Relaxed surfaces of Ag2HgGeTe3S (Cm)

Miller indices refer to the conventional cell with roughly a = 9.0 Å, b = 8.9 Å, c = 7.5 Å, beta = 125.7°. A slab's termination, or an adsorbate's site, needn't be the most stable one. Unless it was free, the lattice is the bulk crystal's, which may come from another functional.

A (11-2) slab (16 Ag, 8 Ge, 8 Hg, 8 S and 24 Te atoms), relaxed in r2SCAN+rVV10 with the first 24 atoms held:
64
Lattice="6.1936 0 0 0.0844 22.2559 0 0 0 27.8472" pbc="T T F"
Ag 4.513 4.803 11.586
Ag 1.458 15.93 11.586
Te 5.803 2.328 11.846
Te 2.748 13.456 11.846
Te 0.126 6.696 12.37
Te 3.265 17.824 12.37
Hg 4.249 8.515 12.857
Hg 1.195 19.643 12.857
S 6.141 10.855 12.989
S 3.086 21.983 12.989
Ag 1.83 1.858 13.489
Ag 4.969 12.986 13.489
Te 2.992 4.292 13.924
Te 6.131 15.42 13.924
Ge 1.286 6.137 14.645
Ge 4.425 17.265 14.645
Ag 1.467 10.729 14.948
Ag 4.606 21.857 14.948
Te 2.757 8.254 15.207
Te 5.896 19.382 15.207
Te 0.135 1.494 15.732
Te 3.274 12.622 15.732
Hg 4.258 3.313 16.218
Hg 1.204 14.441 16.218
Te 6.051 3.485 7.389
Te 5.79 7.465 7.917
Te 2.457 18.121 7.89
Ge 4.82 5.258 8.656
Ge 1.741 15.801 8.844
Te 3.308 0.657 8.952
Te 0.299 11.972 8.953
Ag 5.012 9.75 9.105
Ag 2.249 20.472 9.169
Hg 1.099 2.176 9.49
S 2.928 4.916 9.657
Ag 4.447 18.401 9.722
Ag 1.522 6.995 9.827
S 5.874 16.218 9.795
Hg 4.88 13.885 10.141
Te 2.832 9.32 10.597
Te 6.032 20.483 10.569
Ge 4.361 0.201 11.289
Ge 1.309 11.319 11.274
S 3.08 16.828 16.342
S 6.196 5.657 16.394
Te 5.942 10.016 17.148
Ag 1.647 18.786 17.107
Ag 4.565 7.454 17.283
Te 3.122 21.214 17.322
Ge 1.524 0.982 17.892
Ag 1.769 6.061 18.021
Ge 4.47 12.012 17.976
Ag 4.145 16.015 18.437
Te 2.842 3.129 18.615
Te 6.024 14.029 18.593
Hg 1.827 9.382 18.846
Ag 4.399 0.846 18.955
Te 0.313 17.673 19.408
Hg 0.594 20.315 19.5
Te 3.316 7.335 19.748
S 3.185 11.704 19.708
S 0.46 0.455 19.839
Ag 2.454 14.063 19.822
Te 2.603 16.652 20.62

A (20-1) slab (6 Ag, 3 Ge, 3 Hg, 3 S and 9 Te atoms), relaxed in r2SCAN+rVV10 with the first 8 atoms held:
24
Lattice="7.463 0 0 -2.3156 7.0947 0 0 0 25.875" pbc="T T F"
Te 2.514 0.678 11.576
Te 5.283 4.494 11.576
Ge 0.306 5.193 11.983
Hg 5.022 1.771 12.163
Ag 1.395 2.053 13.655
Ag 3.628 5.132 13.655
S 1.233 4.52 13.881
Te 6.483 0.711 14.299
Te 2.684 0.922 7.064
Te 5.103 4.257 7.064
Ge 5.136 1.688 7.612
Hg -0.082 5.474 8.096
Ag 1.09 1.522 9.275
Ag 4.039 5.586 9.275
S 6.097 0.991 9.478
Te 1.62 4.24 9.907
Te 2.649 0.919 15.981
Te 5.096 4.292 15.981
Ge 5.123 1.698 16.352
Hg 0.162 5.297 16.816
Ag 0.889 1.986 17.751
Ag 3.535 5.634 17.751
S 6.112 0.98 18.162
Te 1.499 4.327 18.937

A (110) slab (16 Ag, 8 Ge, 8 Hg, 8 S and 24 Te atoms), relaxed in r2SCAN+rVV10 with the first 22 atoms held:
64
Lattice="7.4131 0 0 -2.3386 11.3001 0 0 0 36.5278" pbc="T T F"
Ge 1.856 4.658 15.287
Ge 4.393 10.308 15.287
S 3.9 5.198 15.951
S -0.975 10.848 15.951
Ag 5.042 3.019 16.287
Ag 0.166 8.669 16.287
Te 0.323 3.476 17.044
Te 2.86 9.126 17.044
Hg 1.79 1.43 18.264
Hg 4.327 7.08 18.264
Te 4.508 1.845 18.775
Te -0.368 7.495 18.775
Ag 0.166 4.821 19.418
Ag 2.703 10.471 19.418
Te 2.86 5.469 20.02
Te -2.016 11.12 20.02
Ge 4.393 3.509 20.819
Ge -0.483 9.159 20.819
S 6.438 4.049 21.483
S 1.562 9.699 21.483
Ag 0.166 1.87 21.818
Ag 2.703 7.52 21.818
Te -0.304 4.152 7.65
Te 2.208 10.097 7.67
Hg -0.166 9.023 8.163
Te 2.897 2.251 8.688
Te 5.201 7.44 8.767
Ag 0.258 2.001 9.254
Ag 2.461 7.943 9.316
Ge -0.553 5.546 9.71
Ge 4.267 0.387 9.807
S 6.346 0.512 10.637
Ag 2.572 4.083 10.637
Ag 5.061 9.503 10.608
S 1.353 6.279 10.672
Te 5.233 4.575 11.531
Te 0.308 10.356 11.462
Hg 6.664 2.499 12.715
Hg 1.722 8.32 12.762
Te 1.965 3.029 13.22
Te 4.476 8.615 13.257
Ag 2.456 0.369 13.869
Ag 5.056 5.951 13.873
Te 5.164 0.951 14.527
Te 0.309 6.625 14.526
Te 2.842 2.394 22.616
Te 5.37 8.045 22.602
Hg -0.703 5.834 23.644
Hg 4.171 0.178 23.65
Te 6.91 0.681 24.291
Te 2.007 6.27 24.251
Ag 5.356 9.411 24.985
Ag 2.671 3.661 25.054
Te 5.343 4.397 25.636
Te 0.577 10.013 25.68
Ge 6.891 2.389 26.287
Ge 1.843 7.788 26.38
S 4.106 8.149 26.823
Ag 3.147 1.109 26.998
S 1.456 2.903 27.074
Ag 6.065 6.457 27.216
Hg 3.765 10.34 27.695
Te 5.531 1.5 28.393
Te 0.85 7.091 28.565

A (11-2) slab (12 Ag, 6 Ge, 6 Hg, 6 S and 18 Te atoms), relaxed in r2SCAN+rVV10 with the first 16 atoms held:
48
Lattice="6.1936 0 0 -3.0546 11.1279 0 0 0 34.1358" pbc="T T F"
Te 2.992 4.292 13.924
Ge 1.286 6.137 14.645
Ag 1.467 10.729 14.948
Te 2.757 8.254 15.207
Te 0.135 1.494 15.732
Hg 4.258 3.313 16.218
S -0.044 5.653 16.35
Ag -1.216 7.784 16.85
Te -0.053 10.218 17.285
Ge 1.295 0.935 18.007
Ag 1.476 5.527 18.309
Te 2.766 3.052 18.569
Te 3.283 7.421 19.094
Hg 1.213 9.239 19.58
S -0.035 0.451 19.712
Ag 4.987 2.583 20.212
Te -0.096 3.5 7.45
Te -0.423 7.5 7.87
Ge -1.357 5.297 8.652
Te 3.334 0.84 8.993
Ag -1.182 9.729 9.163
Hg 1.07 2.252 9.635
S 2.936 4.977 9.648
Ag 1.546 7.076 9.731
Te 2.817 9.357 10.65
Ge 4.332 0.241 11.325
Ag 4.517 4.836 11.567
Te -0.412 2.319 11.982
Te 0.17 6.698 12.323
Hg -1.944 8.417 12.86
S -0.083 10.825 12.985
Ag 1.884 1.837 13.55
Te -0.061 5.022 20.657
Ge -1.769 6.885 21.378
Ag 1.383 0.239 21.77
Te -0.227 8.951 21.929
Te 3.238 2.168 22.428
Hg 1.267 4.084 22.962
S 3.113 6.454 23.126
Te 2.92 10.773 23.979
Ag 1.492 8.225 24.079
Ge 4.54 1.727 24.672
Ag -1.369 6.949 24.779
Te -0.46 4.037 25.208
Hg -1.142 10.133 25.625
Ag 1.635 2.746 26.052
S 3.373 1.21 26.476
Te 0.272 8.029 26.542

A (010) slab (10 Ag, 5 Ge, 5 Hg, 5 S and 15 Te atoms), relaxed in r2SCAN+rVV10 with the first 12 atoms held:
40
Lattice="7.4131 0 0 -2.3386 7.1317 0 0 0 35.9816" pbc="T T F"
Ag 5.042 7.121 15.51
Te 2.661 0.866 15.634
Te 5.198 4.432 15.965
Ag 2.505 3.555 16.089
Hg 4.128 0.52 17.991
Te 6.846 1.179 17.991
Ge -0.681 3.815 17.991
S 1.363 4.671 17.991
Ag 2.505 3.555 19.893
Te 5.198 4.432 20.016
Te 2.661 0.866 20.348
Ag 5.042 7.121 20.471
Te 5.502 4.782 7.059
Ag 3.207 4.462 8.239
Te 6.981 1.177 8.77
Ge -0.725 3.831 9.08
S 1.217 4.861 9.459
Hg 4.619 0.669 9.91
Ag 2.557 3.577 11.115
Te 5.234 4.4 11.212
Ag 7.234 0.025 11.338
Te 2.582 0.873 11.643
S 6.266 0.999 13.492
Ge 4.194 0.207 13.634
Hg -0.786 4.061 13.581
Te 1.947 4.719 13.624
Ge 4.194 0.207 22.347
Hg -0.786 4.061 22.4
Te 1.947 4.719 22.358
S 6.266 0.999 22.49
Te 2.582 0.873 24.338
Ag 7.234 0.025 24.643
Te 5.234 4.4 24.77
Ag 2.557 3.577 24.867
Hg 4.619 0.669 26.072
S 1.217 4.861 26.523
Ge -0.725 3.831 26.902
Te 6.981 1.177 27.211
Ag 3.207 4.462 27.743
Te 5.502 4.782 28.923

A (11-1) slab (6 Ag, 3 Ge, 3 Hg, 3 S and 9 Te atoms), relaxed in r2SCAN+rVV10 with the first 8 atoms held:
24
Lattice="6.1936 0 0 -3.0457 6.8133 0 0 0 29.4252" pbc="T T F"
Te -0.382 1.293 12.691
Ge 1.295 5.987 13.246
Te 3.001 4.026 13.529
Ag 1.839 1.695 14.352
S -0.035 6.407 14.968
Hg 4.267 4.307 16.008
Te 0.144 2.485 16.482
Ag 4.531 0.451 16.735
Te -0.685 4.568 7.267
Te 0.003 0.352 8.032
Ge 4.799 2.53 8.523
Ag 1.758 4.82 8.6
S 2.814 2.631 9.452
Hg 1.119 0.245 10.562
Te 0.185 5.305 10.979
Ag 4.464 3.325 11.208
Te 2.865 5.274 18.184
Ge 1.333 3.212 18.685
Te 2.83 1.064 19.015
S 0.016 3.675 20.421
Ag -1.589 5.738 20.405
Hg 4.821 1.152 20.893
Ag 1.686 4.931 21.605
Te -2.866 6.687 22.667

A (130) slab (8 Ag, 4 Ge, 4 Hg, 4 S and 12 Te atoms), relaxed in r2SCAN+rVV10 with the first 14 atoms held:
32
Lattice="7.4131 0 0 0.1986 11.5605 0 0 0 24.6192" pbc="T T F"
S 6.239 1.022 10.228
Ag 5.042 7.311 10.749
Te 0.323 8.169 10.967
Hg 6.665 3.781 11.358
Te 1.97 4.391 11.608
Ag 7.579 10.83 11.565
Te 2.661 0.034 12.012
Ge 1.856 6.83 12.607
S 3.9 7.622 12.932
Ag 2.505 2.35 13.453
Te 5.198 3.207 13.671
Hg 4.327 10.381 14.062
Ag 5.042 5.869 14.269
Te 7.045 10.99 14.312
Ge 0.318 4.412 7.625
S 1.826 6.026 7.556
Te 3.078 1.541 7.918
Te 4.727 9.365 8.746
Ag 0.672 1.108 8.781
Ag 2.878 4.111 8.86
Hg 2.373 8.045 9.093
Te 5.528 5.064 9.191
Ge 4.184 0.178 9.838
Te 0.431 6.757 14.824
Ge 6.682 1.862 15.294
Ag 1.343 9.289 15.584
S 1.338 2.578 15.691
Hg 2.385 5.215 15.958
Ag 2.841 0.723 16.291
Te 3.734 9.713 16.687
Te 4.703 4.923 17.313
Te 5.104 2.195 17.436

A (111) slab (8 Ag, 4 Ge, 4 Hg, 4 S and 12 Te atoms), relaxed in r2SCAN+rVV10 with the first 12 atoms held:
32
Lattice="6.1936 0 0 3.1657 11.0346 0 0 0 27.3832" pbc="T T F"
Hg 4.147 0.085 11.543
Te 6.047 8.625 11.579
Ag 7.568 6.281 12.062
S 6.047 4.439 12.741
Ge 1.184 2.684 12.991
Te 6.217 0.378 13.403
Ag 4.885 9.215 13.98
Te 2.664 7.522 14.218
Hg 4.156 5.268 14.934
Te 2.89 2.773 14.97
Ag 4.411 0.429 15.452
S 6.056 9.622 16.131
Te 5.536 8.232 7.374
Te 5.684 3.621 7.727
Ag 7.527 9.642 8.257
Hg 6.992 5.912 8.413
Ag 0.832 1.875 9.21
S 3.135 10.542 9.48
Ge 4.282 8.625 9.627
Te 3.132 6.282 9.98
Ag 5.262 4.126 10.373
Te 2.841 2.475 10.936
Ge 7.417 7.892 16.394
Te 6.226 5.597 16.825
Ag 1.932 3.552 17.408
Te 5.844 1.758 17.505
Ag 4.003 5.868 18.324
Hg 4.095 10.299 18.345
Te 2.49 8.093 18.659
Ge 3.778 2.015 18.973
S 3.047 3.949 19.604
Te 6.065 11.033 20.153

A (31-2) slab (8 Ag, 4 Ge, 4 Hg, 4 S and 12 Te atoms), relaxed in r2SCAN+rVV10 with the first 12 atoms held:
32
Lattice="7.463 0 0 0.212 11.5376 0 0 0 24.5953" pbc="T T F"
Te 3.507 2.422 11.154
Te 5.161 10.049 11.338
Hg 2.653 8.815 11.467
Ag 4.047 5.14 11.572
S 6.442 5.62 12.014
Te 7.328 1.545 12.582
Ge 4.842 0.744 12.693
Ag 6.281 7.989 12.74
Te 1.192 8.986 13.845
Te 2.633 5.076 14.029
Hg 0.125 3.842 14.158
Ag 1.519 0.167 14.263
Te 4.585 0.195 7.125
Ge 2.885 10.093 7.866
Te 6.403 7.457 8.105
Ag 3.764 7.752 8.097
Te 7.433 3.636 8.448
Ag 6.46 10.155 8.767
Hg 5.184 2.141 8.965
S 1.444 10.805 9.371
Ge 7.221 5.793 9.925
Ag 1.057 1.677 9.976
Te 2.318 6.465 9.976
S 3.869 0.778 14.691
Ag 4.24 3.245 15.198
Te 5.007 8.063 15.311
Ge 2.452 7.285 15.449
Hg 5.833 10.646 15.945
Ag 6.944 6.871 16.634
Te 6.488 3.414 16.692
Te 0.054 0.817 16.875
S 1.705 7.062 17.448
